Relaxed crystal structures

Ba5Co5O13F (Cc), relaxed in r2SCAN+U:
{"group": "Cc", "cell": {"a": 5.777, "b": 9.884, "c": 24.041, "beta": 90.54}, "sites": [["Ba", "4a", 0, 0.0082, 0], ["Ba", "4a", 0.03, 0.3291, 0.6121], ["Ba", "4a", 0.0393, 0.3403, 0.3829], ["Ba", "4a", 0.0421, 0.3383, 0.2089], ["Ba", "4a", 0.0443, 0.328, 0.7844], ["Co", "4a", 0.0254, 0.3394, 0.0692], ["Co", "4a", 0.0318, 0.0068, 0.142], ["Co", "4a", 0.041, 0.3248, 0.9262], ["Co", "4a", 0.0418, 0.0062, 0.3519], ["Co", "4a", 0.0435, 0.0048, 0.2477], ["O", "4a", 0.0216, 0.1625, 0.0985], ["O", "4a", 0.031, 0.1576, 0.8961], ["O", "4a", 0.042, 0.1418, 0.6964], ["O", "4a", 0.0474, 0.1527, 0.3008], ["O", "4a", 0.106, 0.2964, 0.9968], ["O", "4a", 0.26, 0.0836, 0.5888], ["O", "4a", 0.2655, 0.0799, 0.2004], ["O", "4a", 0.269, 0.07, 0.7969], ["O", "4a", 0.2789, 0.4211, 0.0968], ["O", "4a", 0.2808, 0.0871, 0.408], ["O", "4a", 0.2821, 0.4135, 0.8977], ["O", "4a", 0.3172, 0.4184, 0.7017], ["O", "4a", 0.3205, 0.4285, 0.2951], ["F", "4a", 0.0997, 0.3626, 0.4966]]}

Cu2CoSiO4 (Pmn21), relaxed in r2SCAN+U:
{"group": "Pmn2_1", "cell": {"a": 6.304, "b": 5.575, "c": 5.054}, "sites": [["Cu", "4b", 0.2882, 0.3887, 0.99], ["Co", "2a", 0.5, 0.8217, 1.0243], ["Si", "2a", 0, 0.8616, 0.023], ["O", "4b", 0.2099, 0.7203, 0.9128], ["O", "2a", 0, 0.1378, 0.9188], ["O", "2a", 0.5, 0.1439, 0.8493]]}

Li5CuCo3Si3O12 (Pc), relaxed in r2SCAN+U:
{"group": "Pn", "cell": {"a": 6.151, "b": 16.182, "c": 4.975, "beta": 89.84}, "sites": [["Li", "2a", 0.2494, 0.1098, 0.99], ["Cu", "2a", 0.2502, 0.449, 0.9993], ["Li", "2a", 0.25, 0.7791, 0.99], ["Li", "2a", 0.7513, 0.1095, 0.9902], ["Li", "2a", 0.7593, 0.4433, 0.9884], ["Li", "2a", 0.7505, 0.7793, 0.9897], ["Co", "2a", 0.5008, 0.2771, 0.9921], ["Co", "2a", 0.5057, 0.6144, 0.9889], ["Co", "2a", 0.5002, 0.9466, 0.992], ["Si", "2a", 0.0006, 0.2726, -0.0044], ["Si", "2a", 0.0053, 0.6124, -0.0032], ["Si", "2a", 0.0004, 0.9426, -0.0035], ["O", "2a", 0.2191, 0.2252, 0.8858], ["O", "2a", 0.222, 0.567, 0.874], ["O", "2a", 0.2183, 0.8946, 0.8868], ["O", "2a", 0.7832, 0.2244, 0.8875], ["O", "2a", 0.7884, 0.5609, 0.9052], ["O", "2a", 0.7828, 0.8947, 0.8869], ["O", "2a", 0.0006, 0.039, 0.8931], ["O", "2a", -0.0029, 0.3685, 0.8863], ["O", "2a", -0.0019, 0.7084, 0.8929], ["O", "2a", 0.5003, 0.058, 0.8257], ["O", "2a", 0.5158, 0.3877, 0.8246], ["O", "2a", 0.5012, 0.7267, 0.8245]]}

Li5NiCo3Si3O12 (Pc), relaxed in r2SCAN+U:
{"group": "Pn", "cell": {"a": 6.209, "b": 16.235, "c": 4.915, "beta": 89.74}, "sites": [["Li", "2a", 0.244, 0.1093, 0.9906], ["Ni", "2a", 0.3007, 0.4635, 0.992], ["Li", "2a", 0.2494, 0.7797, 0.99], ["Li", "2a", 0.7494, 0.1093, 0.9903], ["Li", "2a", 0.7612, 0.4407, 0.9792], ["Li", "2a", 0.7423, 0.7806, 0.9903], ["Co", "2a", 0.4966, 0.2718, 0.99], ["Co", "2a", 0.5059, 0.6118, 0.9845], ["Co", "2a", 0.4963, 0.9464, 0.991], ["Si", "2a", -0.0023, 0.2735, -0.0034], ["Si", "2a", -0.0008, 0.6166, -0.005], ["Si", "2a", -0.0033, 0.9425, -0.0017], ["O", "2a", 0.2132, 0.2243, 0.8882], ["O", "2a", 0.2139, 0.5722, 0.8713], ["O", "2a", 0.214, 0.8951, 0.8888], ["O", "2a", 0.782, 0.2243, 0.8896], ["O", "2a", 0.792, 0.5617, 0.8972], ["O", "2a", 0.7796, 0.8955, 0.889], ["O", "2a", -0.003, 0.0389, 0.8965], ["O", "2a", -0.0026, 0.3689, 0.8893], ["O", "2a", -0.0089, 0.712, 0.8945], ["O", "2a", 0.4966, 0.0584, 0.8315], ["O", "2a", 0.5094, 0.3838, 0.8281], ["O", "2a", 0.4977, 0.7264, 0.83]]}

Li9NiCo5Si5O20 (Pc), relaxed in r2SCAN+U:
{"group": "Pn", "cell": {"a": 6.18, "b": 26.982, "c": 4.918, "beta": 89.84}, "sites": [["Li", "2a", 0.247, 0.066, 0.99], ["Li", "2a", 0.2457, 0.2644, 0.9899], ["Ni", "2a", 0.3023, 0.478, 0.9911], ["Li", "2a", 0.2507, 0.6689, 0.9891], ["Li", "2a", 0.2467, 0.8676, 0.99], ["Li", "2a", 0.7496, 0.066, 0.9898], ["Li", "2a", 0.7508, 0.2644, 0.9897], ["Li", "2a", 0.7637, 0.4643, 0.9784], ["Li", "2a", 0.7444, 0.6694, 0.9896], ["Li", "2a", 0.7501, 0.8676, 0.9897], ["Co", "2a", 0.4984, 0.1662, 0.9904], ["Co", "2a", 0.4983, 0.3627, 0.9894], ["Co", "2a", 0.5079, 0.5679, 0.9842], ["Co", "2a", 0.4978, 0.7694, 0.9905], ["Co", "2a", 0.4983, 0.9676, 0.9906], ["Si", "2a", 0.9984, 0.1638, 0.9974], ["Si", "2a", 0.9993, 0.3632, 0.9957], ["Si", "2a", 1.0012, 0.5703, 0.994], ["Si", "2a", 0.9983, 0.767, 0.9975], ["Si", "2a", 0.9984, 0.9656, 0.9975], ["O", "2a", 0.2159, 0.1353, 0.8876], ["O", "2a", 0.2153, 0.3335, 0.8871], ["O", "2a", 0.2164, 0.5435, 0.87], ["O", "2a", 0.2158, 0.7383, 0.8877], ["O", "2a", 0.2157, 0.9369, 0.8876], ["O", "2a", 0.7812, 0.1353, 0.8878], ["O", "2a", 0.783, 0.3335, 0.8882], ["O", "2a", 0.7934, 0.5371, 0.8959], ["O", "2a", 0.7807, 0.7385, 0.8877], ["O", "2a", 0.7814, 0.9369, 0.8879], ["O", "2a", 0.9985, 0.0236, 0.8958], ["O", "2a", 0.9983, 0.2218, 0.8956], ["O", "2a", 0.9993, 0.4206, 0.8883], ["O", "2a", 0.9927, 0.6277, 0.8936], ["O", "2a", 0.9987, 0.825, 0.8957], ["O", "2a", 0.4984, 0.035, 0.8303], ["O", "2a", 0.4983, 0.2335, 0.8303], ["O", "2a", 0.5114, 0.43, 0.8269], ["O", "2a", 0.4994, 0.6367, 0.8287], ["O", "2a", 0.4983, 0.8367, 0.8302]]}

CuCo11O11F (C2/m), relaxed in r2SCAN+U:
{"group": "C2/m", "cell": {"a": 8.637, "b": 8.444, "c": 12.946, "beta": 89.75}, "sites": [["Cu", "4i", 0.1399, 0, 0.0965], ["Co", "4i", 0.6189, 0, 0.0841], ["Co", "8j", 0.3753, 0.2438, 0.0824], ["F", "4i", 0.86, 0, 0.0962], ["O", "4i", 0.3862, 0, 0.0826], ["O", "8j", 0.1251, 0.2497, 0.0811], ["Co", "4i", 0.3755, 0, 0.251], ["Co", "4i", 0.8726, 0, 0.2594], ["Co", "8j", 0.1251, 0.2479, 0.2489], ["O", "4i", 0.1183, 0, 0.2631], ["O", "4i", 0.6281, 0, 0.249], ["O", "8j", 0.375, 0.2498, 0.2482], ["Co", "4i", 0.1263, 0, 0.4195], ["Co", "4i", 0.6238, 0, 0.4172], ["Co", "8j", 0.3751, 0.2489, 0.4172], ["O", "4i", 0.3786, 0, 0.4151], ["O", "4i", 0.8712, 0, 0.4203], ["O", "8j", 0.1253, 0.2521, 0.4171]]}

NaLi4CuCo3Si3O12 (Pc), relaxed in r2SCAN+U:
{"group": "Pn", "cell": {"a": 6.154, "b": 16.624, "c": 4.998, "beta": 90.13}, "sites": [["Li", "2a", 0.2494, 0.106, 0.99], ["Cu", "2a", 0.2166, 0.4508, 0.965], ["Li", "2a", 0.2507, 0.7852, 0.9899], ["Li", "2a", 0.7509, 0.1066, 0.9901], ["Na", "2a", 0.7393, 0.4488, 0.9728], ["Li", "2a", 0.7523, 0.7849, 0.9892], ["Co", "2a", 0.4965, 0.269, 0.9916], ["Co", "2a", 0.495, 0.6262, 0.9893], ["Co", "2a", 0.501, 0.9479, 0.9924], ["Si", "2a", -0.0007, 0.2647, 0.9944], ["Si", "2a", -0.0113, 0.6224, 0.9986], ["Si", "2a", 0.0006, 0.9442, 0.9962], ["O", "2a", 0.2155, 0.2173, 0.8861], ["O", "2a", 0.209, 0.5696, 0.9243], ["O", "2a", 0.2183, 0.8976, 0.887], ["O", "2a", 0.7798, 0.2188, 0.8866], ["O", "2a", 0.7739, 0.5782, 0.8762], ["O", "2a", 0.783, 0.8974, 0.8865], ["O", "2a", 0.0001, 0.0379, 0.8918], ["O", "2a", -0.0032, 0.3576, 0.8841], ["O", "2a", 1.0079, 0.7148, 0.8886], ["O", "2a", 0.5005, 0.056, 0.824], ["O", "2a", 0.4686, 0.375, 0.8231], ["O", "2a", 0.5003, 0.7344, 0.8222]]}

KLi8CuCo5Si5O20 (Pc), relaxed in r2SCAN+U:
{"group": "Pn", "cell": {"a": 6.146, "b": 28.82, "c": 4.982, "beta": 89.63}, "sites": [["Li", "2a", 0.2485, 0.0616, 0.9898], ["Li", "2a", 0.25, 0.2465, 0.99], ["Cu", "2a", 0.2174, 0.4211, 1.0596], ["Li", "2a", 0.247, 0.6898, 0.9886], ["Li", "2a", 0.2487, 0.8761, 0.9896], ["Li", "2a", 0.751, 0.0616, 0.9894], ["Li", "2a", 0.7494, 0.2464, 0.9892], ["K", "2a", 0.7573, 0.4714, 0.9563], ["Li", "2a", 0.7532, 0.6896, 0.9887], ["Li", "2a", 0.7507, 0.8761, 0.9892], ["Co", "2a", 0.4997, 0.1553, 0.9912], ["Co", "2a", 0.5008, 0.3415, 0.9969], ["Co", "2a", 0.5008, 0.5976, 0.9783], ["Co", "2a", 0.4999, 0.7843, 0.9913], ["Co", "2a", 0.4997, 0.9701, 0.9916], ["Si", "2a", -0.0001, 0.1532, 0.9957], ["Si", "2a", 0.9984, 0.3369, 0.9897], ["Si", "2a", 1.008, 0.5937, 1.0127], ["Si", "2a", 0, 0.7822, 0.9955], ["Si", "2a", 0, 0.9678, 0.9958], ["O", "2a", 0.218, 0.1263, 0.8857], ["O", "2a", 0.2198, 0.3105, 0.8858], ["O", "2a", 0.2247, 0.5648, 0.9304], ["O", "2a", 0.2179, 0.7551, 0.8857], ["O", "2a", 0.2183, 0.9409, 0.8857], ["O", "2a", 0.7827, 0.1263, 0.8864], ["O", "2a", 0.7792, 0.3106, 0.8848], ["O", "2a", 0.7916, 0.5639, 0.915], ["O", "2a", 0.7831, 0.7551, 0.8867], ["O", "2a", 0.7825, 0.9409, 0.8864], ["O", "2a", 0, 0.0219, 0.8923], ["O", "2a", 0.0001, 0.2073, 0.8917], ["O", "2a", 0.9958, 0.39, 0.8672], ["O", "2a", 0.0025, 0.6472, 0.8957], ["O", "2a", 0, 0.8363, 0.8913], ["O", "2a", 0.4998, 0.0326, 0.8246], ["O", "2a", 0.4999, 0.2176, 0.8242], ["O", "2a", 0.4895, 0.4035, 0.8388], ["O", "2a", 0.499, 0.6613, 0.8181], ["O", "2a", 0.4998, 0.8469, 0.8245]]}

KLi8CuCo5Si5O20 (Cc), relaxed in r2SCAN+U:
{"group": "Cc", "cell": {"a": 5.005, "b": 57.687, "c": 6.09, "beta": 90.38}, "sites": [["Li", "4a", 0.9929, 0.2809, 0.2534], ["Li", "4a", 0.9934, 0.3736, 0.257], ["Li", "4a", 0.99, 0.0947, 0.249], ["Li", "4a", 0.9929, 0.188, 0.254], ["Li", "4a", 0.9934, 0.2809, 0.7565], ["Li", "4a", 0.9932, 0.3738, 0.7531], ["Li", "4a", 0.9908, 0.0948, 0.7594], ["Li", "4a", 0.9933, 0.188, 0.7558], ["Cu", "4a", 0.435, 0.4987, 0.2334], ["K", "4a", 0.9462, 0.4817, 0.8464], ["Co", "4a", 0.9958, 0.328, 0.505], ["Co", "4a", 0.9921, 0.4234, 0.5036], ["Co", "4a", 0.9847, 0.0505, 0.5024], ["Co", "4a", 0.9962, 0.1421, 0.5047], ["Co", "4a", 0.9959, 0.2353, 0.5049], ["Si", "4a", 0.9988, 0.3268, 0.0047], ["Si", "4a", 0.986, 0.4188, 1.0056], ["Si", "4a", 0.0194, 0.0455, -0.0006], ["Si", "4a", 0.9989, 0.1409, 0.0047], ["Si", "4a", 0.9987, 0.2338, 0.0046], ["O", "4a", 0.889, 0.3132, 0.2228], ["O", "4a", 0.8887, 0.4054, 0.2294], ["O", "4a", 0.9198, 0.0304, 0.2202], ["O", "4a", 0.8894, 0.1272, 0.2222], ["O", "4a", 0.8889, 0.2203, 0.2232], ["O", "4a", 0.8882, 0.3132, 0.7859], ["O", "4a", 0.8862, 0.4058, 0.7795], ["O", "4a", 0.9088, 0.032, 0.7738], ["O", "4a", 0.8891, 0.1272, 0.786], ["O", "4a", 0.8882, 0.2203, 0.7852], ["O", "4a", 0.8949, 0.2608, 0.0046], ["O", "4a", 0.8948, 0.3538, 0.0045], ["O", "4a", 0.8658, 0.4447, 1.0107], ["O", "4a", 0.895, 0.0716, 0.0055], ["O", "4a", 0.8939, 0.1679, 0.0047], ["O", "4a", 0.826, 0.2664, 0.5048], ["O", "4a", 0.8257, 0.359, 0.5051], ["O", "4a", 0.8387, 0.4545, 0.5087], ["O", "4a", 0.8152, 0.0806, 0.5036], ["O", "4a", 0.8261, 0.1733, 0.5048]]}
